Relaxed structures: I4/mmm In(101) on P4/mmm TiAl(110)

5 cells of In(101) on 3 of TiAl(110), with [1-3-1] along [1-1-1]; the film is strained by +3.0% and −1.5% in the plane and −0.9% along its normal. The learned potential PET-MAD placed the film on the substrate, for up to three pairs of terminations. DFT then relaxed up to 6 Å on each side of the interface, with the rest of the substrate held and the rest of the film rigid, and the same atoms of each slab alone.

The interface (Al18In25Ti18), relaxed in r2SCAN+rVV10:
61
Lattice="3.9686 4.0613 0 -7.9371 4.0613 0 0 0 35.84" pbc="T T F"
Al -0.003 2.028 6.575
Ti -5.957 4.061 6.573
Ti -1.988 4.061 6.573
Ti 1.981 4.061 6.573
Al -3.971 6.089 6.575
Al -0.003 6.089 6.575
Al -1.984 2.029 8.507
Ti -3.968 4.059 8.543
Ti 0.001 4.059 8.543
Al -5.953 6.09 8.507
Al -1.985 6.09 8.507
Ti -3.968 8.121 8.543
Al -0.001 2.03 10.507
Ti -5.953 4.061 10.511
Ti -1.985 4.061 10.511
Ti 1.984 4.061 10.511
Al -3.97 6.091 10.507
Al -0.001 6.091 10.507
Al -1.985 2.025 12.485
Ti -7.93 4.065 12.45
Ti -3.965 4.057 12.453
Ti -0.005 4.054 12.454
Al -5.947 6.092 12.486
Al -1.984 6.089 12.491
Al 0.002 2.024 14.449
Ti -2.002 4.045 14.433
Ti -5.929 4.067 14.434
Ti 1.99 4.055 14.425
Al -3.952 6.096 14.469
Al -0.005 6.077 14.474
Al -1.993 1.991 16.345
Al 2.002 2.053 16.318
Al -1.974 6.081 16.338
Ti -0.017 4.025 16.455
Ti -7.894 4.072 16.485
Ti -3.975 4.054 16.503
In 0.106 2.046 18.714
In -2.088 4.249 18.699
In -4.472 6.411 18.743
In -5.732 3.66 18.8
In 0.734 5.445 18.869
In 0.225 0.46 21.408
In 1.112 3.684 21.4
In -1.359 6.09 21.385
In -2.137 2.916 21.464
In -4.547 5.305 21.527
In -1.645 1.569 24.188
In 1.53 2.381 24.188
In -4.026 4.006 24.188
In -0.851 4.818 24.188
In -3.232 7.255 24.188
In -3.477 2.102 26.789
In -0.302 2.914 26.789
In 2.873 3.727 26.789
In -5.858 4.539 26.789
In -2.683 5.351 26.789
In 0.247 1.031 29.48
In -2.134 3.468 29.48
In 1.041 4.28 29.48
In -4.515 5.904 29.48
In -1.34 6.717 29.48

The strained slab of I4/mmm In(101) alone (In25), relaxed in r2SCAN+rVV10:
25
Lattice="3.9686 4.0613 0 -7.9371 4.0613 0 0 0 24" pbc="T T F"
In -0.256 2.283 6.633
In 2.918 3.097 6.636
In -5.812 3.909 6.635
In -2.637 4.721 6.635
In 0.537 5.533 6.633
In 0.293 0.551 9.324
In -2.088 2.986 9.323
In 1.086 3.801 9.324
In -4.469 5.424 9.324
In -1.295 6.236 9.324
In -1.594 1.234 11.988
In 1.58 2.046 11.988
In -3.976 3.671 11.988
In -0.801 4.483 11.988
In -3.182 6.92 11.988
In -3.427 1.767 14.589
In -0.252 2.579 14.589
In 2.923 3.391 14.589
In -5.808 4.203 14.589
In -2.633 5.016 14.589
In 0.297 0.695 17.28
In -2.084 3.132 17.28
In 1.091 3.944 17.28
In -4.465 5.569 17.28
In -1.29 6.381 17.28
